Relaxed structures from a DFT study of interstitial H near the interface of amorphous HfO2 on amorphous InGaZnO4

They can include metastable forms and reference structures, such as a clean host or a free molecule. Learned potentials proposed many of the starting structures, and made any amorphous part.

A periodic cell (Ga40HHf80In40O320Zn40, charge +1), relaxed in HSE06:
521
Lattice="11 11 0 -11 11 0 0 0 26.3517" pbc="T T T"
O -4.94 8.422 0.108
O 6.053 8.427 0.109
O -3.115 12.078 0.068
O 7.883 12.066 0.057
In -9.276 9.332 0.237
In 1.718 9.331 0.233
O 4.374 5.736 0.435
O 4.369 16.74 0.43
O -5.811 11.1 0.48
O 5.183 11.103 0.473
Ga 0.879 4.344 0.717
O -7.563 8.297 0.666
O 3.429 8.291 0.663
Ga 0.881 15.346 0.712
In -1.456 2.156 0.88
O -0.596 5.62 0.888
In -1.439 13.149 0.892
O -0.592 16.624 0.88
Zn -5.759 13.034 1.005
Zn 5.233 13.038 0.999
O 0.2 7.984 1.121
O 0.197 18.991 1.122
O -3.334 9.796 1.519
O 7.673 9.787 1.515
Zn -4.023 7.495 1.583
Zn 6.983 7.511 1.583
O -3.805 5.428 1.675
O -3.799 16.439 1.666
In -6.153 9.578 1.817
In 4.836 9.574 1.802
O 0.739 10.309 1.848
In -1.297 9.54 1.859
O -10.241 10.308 1.86
In -9.101 12.049 1.911
In 1.89 12.047 1.903
In -1.285 20.56 1.857
O 0.794 2.861 1.999
O 1.854 5.383 1.978
O 0.776 13.853 1.984
O 1.851 16.379 1.981
Zn -3.72 11.609 2.071
Zn 7.274 11.602 2.052
Ga -1.993 5.518 2.219
In 3.633 6.622 2.187
O -7.342 13.16 2.205
O 3.651 13.157 2.202
Ga -1.985 16.522 2.209
In 3.637 17.621 2.189
O -2.219 7.453 2.314
O -2.216 18.452 2.315
O -4.405 13.43 2.416
O 6.608 13.426 2.378
Ga 0.649 6.773 2.457
Ga 0.654 17.779 2.456
O -1.758 3.675 2.624
O 9.26 11.894 2.65
O -1.755 14.685 2.625
O -1.752 11.908 2.668
O -5.644 7.758 2.773
O 5.353 7.756 2.773
O 3.201 10.448 2.815
O -7.78 10.457 2.836
Zn -4.821 15.246 2.84
Zn 2.942 3.789 2.885
Zn 2.958 14.789 2.892
Zn 6.191 15.229 2.884
O 1.979 7.833 3.121
O 1.987 18.838 3.113
O 5.858 10.843 3.379
O -5.134 10.853 3.401
O 4.511 4.892 3.466
Ga 1.618 9.628 3.549
O 4.51 15.904 3.461
O -0.533 5.934 3.632
Ga -9.351 9.629 3.567
O -0.526 16.937 3.631
Zn 4.242 11.932 3.699
Zn -6.741 11.955 3.711
In 0.102 3.856 3.785
Zn -2.846 13.486 3.841
Zn 8.147 13.466 3.828
In 0.117 14.859 3.776
O -0.706 9.299 3.919
O -0.711 20.31 3.921
O -9.768 11.617 4.101
O 1.215 11.615 4.091
O -3.336 5.988 4.531
In -1.891 7.603 4.514
In -1.888 18.612 4.498
O 1.991 4.014 4.584
In -0.812 11.375 4.582
In 10.197 11.387 4.578
O 2.003 15.015 4.584
O -3.332 16.996 4.552
In -5.205 7.184 4.731
In 5.794 7.18 4.729
Ga 6.845 10.375 4.826
O 3.685 6.827 4.943
Ga -4.156 10.381 4.855
O 3.687 17.849 4.945
O -3.722 8.648 4.99
O 7.277 8.643 4.99
O -4.145 14.267 5.13
O 6.788 14.268 5.052
O -0.793 2.648 5.188
O 8.178 11.662 5.224
O -0.775 13.642 5.176
O -2.816 11.659 5.251
O -8.947 9.433 5.433
O 2.035 9.444 5.408
O -7.239 12.73 5.406
O 3.749 12.68 5.399
In 3.634 4.822 5.53
In 3.643 15.85 5.534
Ga -3.742 4.819 5.893
Ga -3.723 15.846 5.927
Ga -7.998 8.024 6.126
Ga 2.958 8.024 6.073
In -8.973 11.637 6.082
In 2.019 11.608 6.072
Zn -5.544 13.169 6.081
Zn 5.438 13.156 6.06
O -5.358 5.631 6.3
O -5.02 11.098 6.336
O 5.976 11.079 6.307
O -5.361 16.629 6.314
O -1.064 18.508 6.442
O -1.099 7.498 6.465
O -0.054 10.746 6.496
O -0.038 21.761 6.483
O -6.262 8.488 6.731
O 4.703 8.486 6.702
Zn 0.396 19.816 6.722
Zn 0.358 8.797 6.764
Ga -0.371 3.047 6.936
Ga -0.323 14.005 6.916
Ga -3.258 11.99 7.086
Ga 7.736 11.962 7.068
O 0.056 4.76 7.433
O -2.68 4.886 7.405
O 1.808 7.43 7.359
Ga 4.859 10.158 7.44
O 0.148 15.714 7.385
O 1.808 18.403 7.362
Ga -6.13 10.159 7.472
O -2.707 16.092 7.498
Ga -1.068 17.066 7.519
O 1.001 1.929 7.591
O 3.32 4.578 7.57
Ga -1.255 6.09 7.588
O 1.014 12.89 7.604
O 3.337 15.487 7.555
Zn 5.26 6.929 7.708
Zn -5.451 6.978 7.723
O -7.872 10.727 7.699
O 3.122 10.711 7.698
O -4.52 13.25 7.739
O 6.473 13.218 7.71
O -1.809 2.152 7.761
O -1.805 13.212 7.753
O 8.453 10.558 8.034
Zn 1.722 5.614 8.075
O -2.556 10.623 8.101
Zn 1.818 16.599 8.095
H -3.367 17.641 8.201
In -0.609 11.379 8.437
In 10.386 11.371 8.415
O 7.049 7.302 8.613
O -3.824 7.302 8.694
O 0.577 9.519 8.836
O 0.592 20.523 8.813
In -3.201 3.441 8.923
In -3.189 14.455 8.947
O -5.267 10.417 9.045
O 5.741 10.386 9.007
Zn 2.005 2.247 9.168
Ga -8.634 9.996 9.246
Ga 2.355 9.993 9.245
Zn 2.043 13.25 9.161
Ga 4.17 4.525 9.288
O 4.495 6.435 9.344
O -0.774 6.659 9.335
In -3.459 9.21 9.272
In 7.542 9.248 9.293
Ga 4.236 15.523 9.25
O 4.504 17.433 9.253
O -0.758 17.659 9.293
Zn 5.503 12.373 9.445
Zn -5.501 12.394 9.458
O -7.088 13.682 9.55
O 3.944 13.679 9.554
O -7.382 8.903 10.006
O 3.587 8.887 10.022
O -4.901 15.49 9.999
O 6.112 15.487 9.986
Ga -0.101 19.314 10.036
O 2.369 5.387 10.108
Ga -0.13 8.32 10.069
O 2.397 16.393 10.1
O -8.871 11.458 10.279
O 2.142 11.46 10.274
O -3.832 12.968 10.313
O 7.164 12.958 10.296
O -0.911 11.911 10.392
O 10.074 11.865 10.376
In -4.683 6.609 10.545
Ga 3.152 18.131 10.54
O -2.023 3.952 10.63
Ga 3.093 7.129 10.592
O -1.745 9.022 10.601
O -1.959 14.95 10.588
O -1.749 19.972 10.557
In 6.252 6.557 10.664
Ga -1.404 5.68 10.788
Ga -1.365 16.676 10.761
O 1.328 2.744 10.944
O 1.362 13.748 10.938
O 6.422 8.706 10.999
O 1.348 7.882 11.087
O -4.534 8.78 11.085
Ga -6.102 9.842 11.104
Ga 4.873 9.808 11.108
O 1.377 18.892 11.058
O 5.011 11.63 11.267
O -5.989 11.672 11.298
In -2.664 11.682 11.382
In 8.333 11.707 11.398
O -2.83 17.439 11.547
Ga 1.67 4.396 11.631
O -2.845 6.438 11.613
Zn -10.378 11.598 11.552
Zn 0.644 11.61 11.556
In -7.647 12.832 11.572
In 3.383 12.84 11.568
Ga 1.703 15.402 11.623
Zn -4.26 14.33 11.728
Zn 6.799 14.387 11.693
O -0.026 5.209 11.907
O -6.464 6.73 11.863
O 4.471 6.724 11.916
O 0.001 16.212 11.891
O 3.455 3.908 12.149
O 3.483 14.914 12.15
In -1.137 3.255 12.501
In -2.432 8.451 12.542
In -1.135 14.245 12.469
In -2.378 19.446 12.535
O 0.231 20.924 12.543
O 0.275 9.95 12.566
O -6.775 9.419 12.785
O 4.257 9.418 12.812
Ga 4.403 5.21 12.927
O -3.068 13.179 12.904
O 7.933 13.181 12.907
Ga 4.456 16.224 12.887
Ga 1.04 19.317 12.947
Ga 1.023 8.325 12.975
O -2.925 10.512 13.014
O 8.02 10.482 12.979
O -4.851 15.548 13.131
O 6.178 15.535 13.149
O -0.234 1.556 13.177
O -0.227 12.565 13.182
O -8.386 12.013 13.318
O 2.637 12.022 13.314
O -0.621 18.47 13.343
O -0.635 7.486 13.368
O 2.001 17.7 13.44
O 1.989 6.7 13.457
Zn -5.481 8.278 13.503
O 1.133 3.911 13.592
Zn 5.547 8.307 13.568
O 1.152 14.91 13.582
Zn -3.262 5.808 13.733
Zn -3.248 16.782 13.718
O -3.781 7.645 13.837
O 7.237 7.618 13.775
O -1.628 4.62 14.002
Zn -0.724 10.73 13.958
Zn 10.307 10.722 13.973
O -1.615 15.614 13.974
Hf 0.209 5.734 14.14
Hf 0.229 16.72 14.123
Zn -7.738 10.324 14.15
Zn 3.256 10.332 14.152
Hf 1.42 2.12 14.474
Hf 1.426 13.119 14.467
Hf -3.579 11.975 14.637
Hf 7.408 11.972 14.63
O 4.238 5.511 14.745
O 1.842 8.863 14.739
O 4.253 16.526 14.711
O 1.833 19.861 14.725
O -5.351 13.268 15.087
O 5.648 13.261 15.08
Hf 2.975 7.151 15.277
O -6.294 8.219 15.329
Hf 2.979 18.15 15.259
O 4.718 8.206 15.36
O -2.036 10.896 15.388
O 8.96 10.893 15.361
Hf -5.338 15.241 15.422
Hf 5.656 15.242 15.407
O -10.344 11.316 15.507
O 0.664 11.321 15.511
O -3.654 16.187 15.649
O -3.668 5.197 15.681
O -4.917 10.837 15.725
O 6.085 10.828 15.724
O -2.566 13.363 15.722
O 8.42 13.356 15.725
O 1.632 5.679 15.824
O -8.136 13.618 15.846
O 2.871 13.621 15.844
O 1.643 16.673 15.816
O 0.081 2.787 15.934
O -0.811 6.012 15.923
O 0.094 13.797 15.929
O -0.799 17.011 15.901
O -7.666 10.745 16.054
O 3.339 10.746 16.058
Hf -1.826 4.27 16.206
Hf -1.816 15.275 16.195
Hf -6.48 12.259 16.533
Hf 4.516 12.267 16.532
Hf -1.014 1.157 16.572
Hf -0.999 12.164 16.576
Hf -9.691 9.738 16.719
Hf 1.307 9.743 16.723
Hf -5.16 9.038 16.783
Hf 5.846 9.047 16.811
O -3.486 8.047 16.942
O 7.514 8.041 16.94
O 2.397 7.864 17.139
O -0.196 8.261 17.137
O 2.397 18.865 17.127
O -0.197 19.259 17.13
O 5.375 15.284 17.338
Hf 0.589 6.41 17.45
O -5.603 15.299 17.352
Hf 0.593 17.41 17.437
Hf 1.758 3.35 17.487
Hf 1.76 14.352 17.48
O -0.123 4.335 17.655
O -0.122 15.341 17.65
O -0.517 10.608 17.811
O 10.48 10.604 17.803
O -5.905 7.415 17.917
O 5.099 7.419 17.938
O -2.697 4.617 17.969
O -5.152 12.476 18.043
O 5.845 12.472 18.041
O -2.693 15.631 17.955
Hf -1.958 8.756 18.143
Hf -1.956 19.753 18.141
Hf -4.252 6.112 18.163
Hf -4.256 17.116 18.184
O -1.666 1.971 18.301
O -1.667 12.978 18.3
O -7.528 13.286 18.258
O 3.468 13.283 18.258
O -8.747 10.265 18.353
O 2.253 10.265 18.357
O -5.901 9.93 18.513
O 5.095 9.932 18.532
O 7.952 10.396 18.548
O 2.097 16.151 18.544
O 2.097 5.148 18.55
O -3.041 10.403 18.559
O 1.034 1.982 18.665
O 1.031 12.983 18.656
Hf -7.454 8.506 19.017
Hf 3.539 8.506 19.027
O -2.872 7.186 19.209
Hf -5.786 14.212 19.162
Hf 5.214 14.214 19.154
O -2.873 18.195 19.217
Hf -1.172 3.762 19.309
O -0.413 6.135 19.325
Hf -1.173 14.77 19.302
O -0.412 17.143 19.318
Hf -1.324 11.408 19.644
Hf 9.681 11.4 19.644
O -5.158 5.288 19.703
O 1.665 7.773 19.693
Hf -4.686 11.255 19.747
Hf -8.44 11.843 19.686
Hf 2.556 11.845 19.684
O -5.161 16.292 19.719
O 1.671 18.776 19.687
Hf 6.312 11.259 19.75
O -1.014 8.986 19.967
O -1.01 20.001 19.962
O -4.165 13.505 20.175
O 6.834 13.502 20.172
Hf 1.376 5.769 20.374
O -6.443 12.277 20.37
O 4.553 12.277 20.37
Hf 1.377 16.773 20.366
O -2.358 4.764 20.547
O -2.365 15.769 20.537
O -7.999 9.926 20.613
O 2.993 9.926 20.618
O -10.466 11.176 20.614
O 0.527 11.177 20.614
O 0.42 4.034 20.723
O -6.736 7.599 20.66
O 4.257 7.599 20.67
O -1.291 13.193 20.75
O 0.416 15.04 20.718
O -1.285 2.183 20.752
O -6.828 14.83 20.799
O 4.172 14.832 20.794
Hf -1.744 6.674 20.92
O -2.891 11.171 20.919
O 8.109 11.166 20.912
Hf -1.741 17.673 20.921
Hf 0.798 9.128 21.039
Hf 0.805 20.128 21.035
O -5.009 9.925 21.439
O 5.99 9.927 21.445
O -8.722 13.001 21.385
O 2.272 13.005 21.381
Hf 4.668 5.722 21.603
Hf 4.669 16.723 21.593
Hf -3.491 3.555 21.739
O 0.161 7.031 21.746
Hf -3.481 14.555 21.742
O 0.164 18.035 21.74
Hf 0.388 2.233 21.869
O -3.08 7.831 21.866
Hf 0.383 13.238 21.868
O -3.076 18.83 21.867
O 2.542 5.928 21.985
O 2.544 16.931 21.977
O -4.491 5.223 22.286
Hf -6.81 9.227 22.252
Hf 4.187 9.228 22.254
Hf -6.874 13.333 22.324
Hf 4.121 13.335 22.32
O -4.49 16.219 22.292
Hf -3.096 9.78 22.389
Hf 7.904 9.781 22.388
O 2.08 8.687 22.602
O -0.927 9.563 22.573
O 2.085 19.689 22.598
O -0.925 20.563 22.57
O -6.958 11.228 22.844
O 4.035 11.229 22.842
O -2.049 5.646 22.864
O -4.839 13.432 22.89
O 6.153 13.43 22.885
O -2.047 16.64 22.857
O -5.907 7.396 23.09
O 5.091 7.395 23.093
O -2.302 2.908 23.243
O 4.15 4.289 23.216
O -2.289 13.902 23.241
O 4.147 15.291 23.21
Hf 1.536 6.964 23.445
Hf 1.54 17.965 23.441
O 0.612 0.821 23.455
O 0.393 3.389 23.524
O 0.604 11.824 23.453
O 0.401 14.395 23.521
Hf -3.752 6.736 23.562
Hf -3.749 17.735 23.56
O -2.489 11.124 24.018
O 8.511 11.123 24.01
O -3.743 8.774 24.113
O 7.255 8.773 24.111
Hf -1.308 4.42 24.336
O -7.742 13.114 24.298
O 3.255 13.116 24.296
Hf -1.303 15.422 24.333
Hf -0.601 10.424 24.371
Hf 10.4 10.424 24.367
O -7.032 9.273 24.502
O 3.966 9.274 24.501
O 0.097 6.026 24.589
O -4.879 11.322 24.586
O 6.12 11.317 24.578
Hf -3.678 12.996 24.572
Hf 7.312 12.997 24.57
O 0.099 17.03 24.584
O 2.959 6.35 24.697
O 2.961 17.351 24.692
O -5.108 5.855 24.889
O 0.617 8.639 24.89
Hf -6.874 11.243 24.87
Hf 4.124 11.245 24.867
O -5.107 16.861 24.889
O 0.623 19.641 24.89
Hf 1.202 2.069 25.001
Hf 1.201 13.072 24.996
Hf 3.999 4.368 25.179
Hf 4 15.37 25.172
O -2.504 6.357 25.259
Hf -6.418 7.435 25.317
Hf 4.581 7.434 25.312
O -2.499 17.365 25.253
O -2.758 3.604 25.594
O -2.761 14.615 25.581
O 5.561 14.091 25.741
Hf -3.718 10.034 25.786
Hf 7.284 10.032 25.779
O -5.439 14.095 25.753
O -0.205 0.814 25.918
O -0.259 3.348 25.936
Hf -0.839 7.28 25.855
O -1.692 9.253 25.89
O -0.204 11.815 25.918
O -0.261 14.349 25.932
Hf -0.834 18.285 25.85
O -1.69 20.255 25.882
O 2.257 3.7 26
O 2.258 14.702 25.997
O -8.62 11.385 26.121
O 2.377 11.383 26.117
Zn -4.139 4.824 26.226
Zn -4.14 15.828 26.219
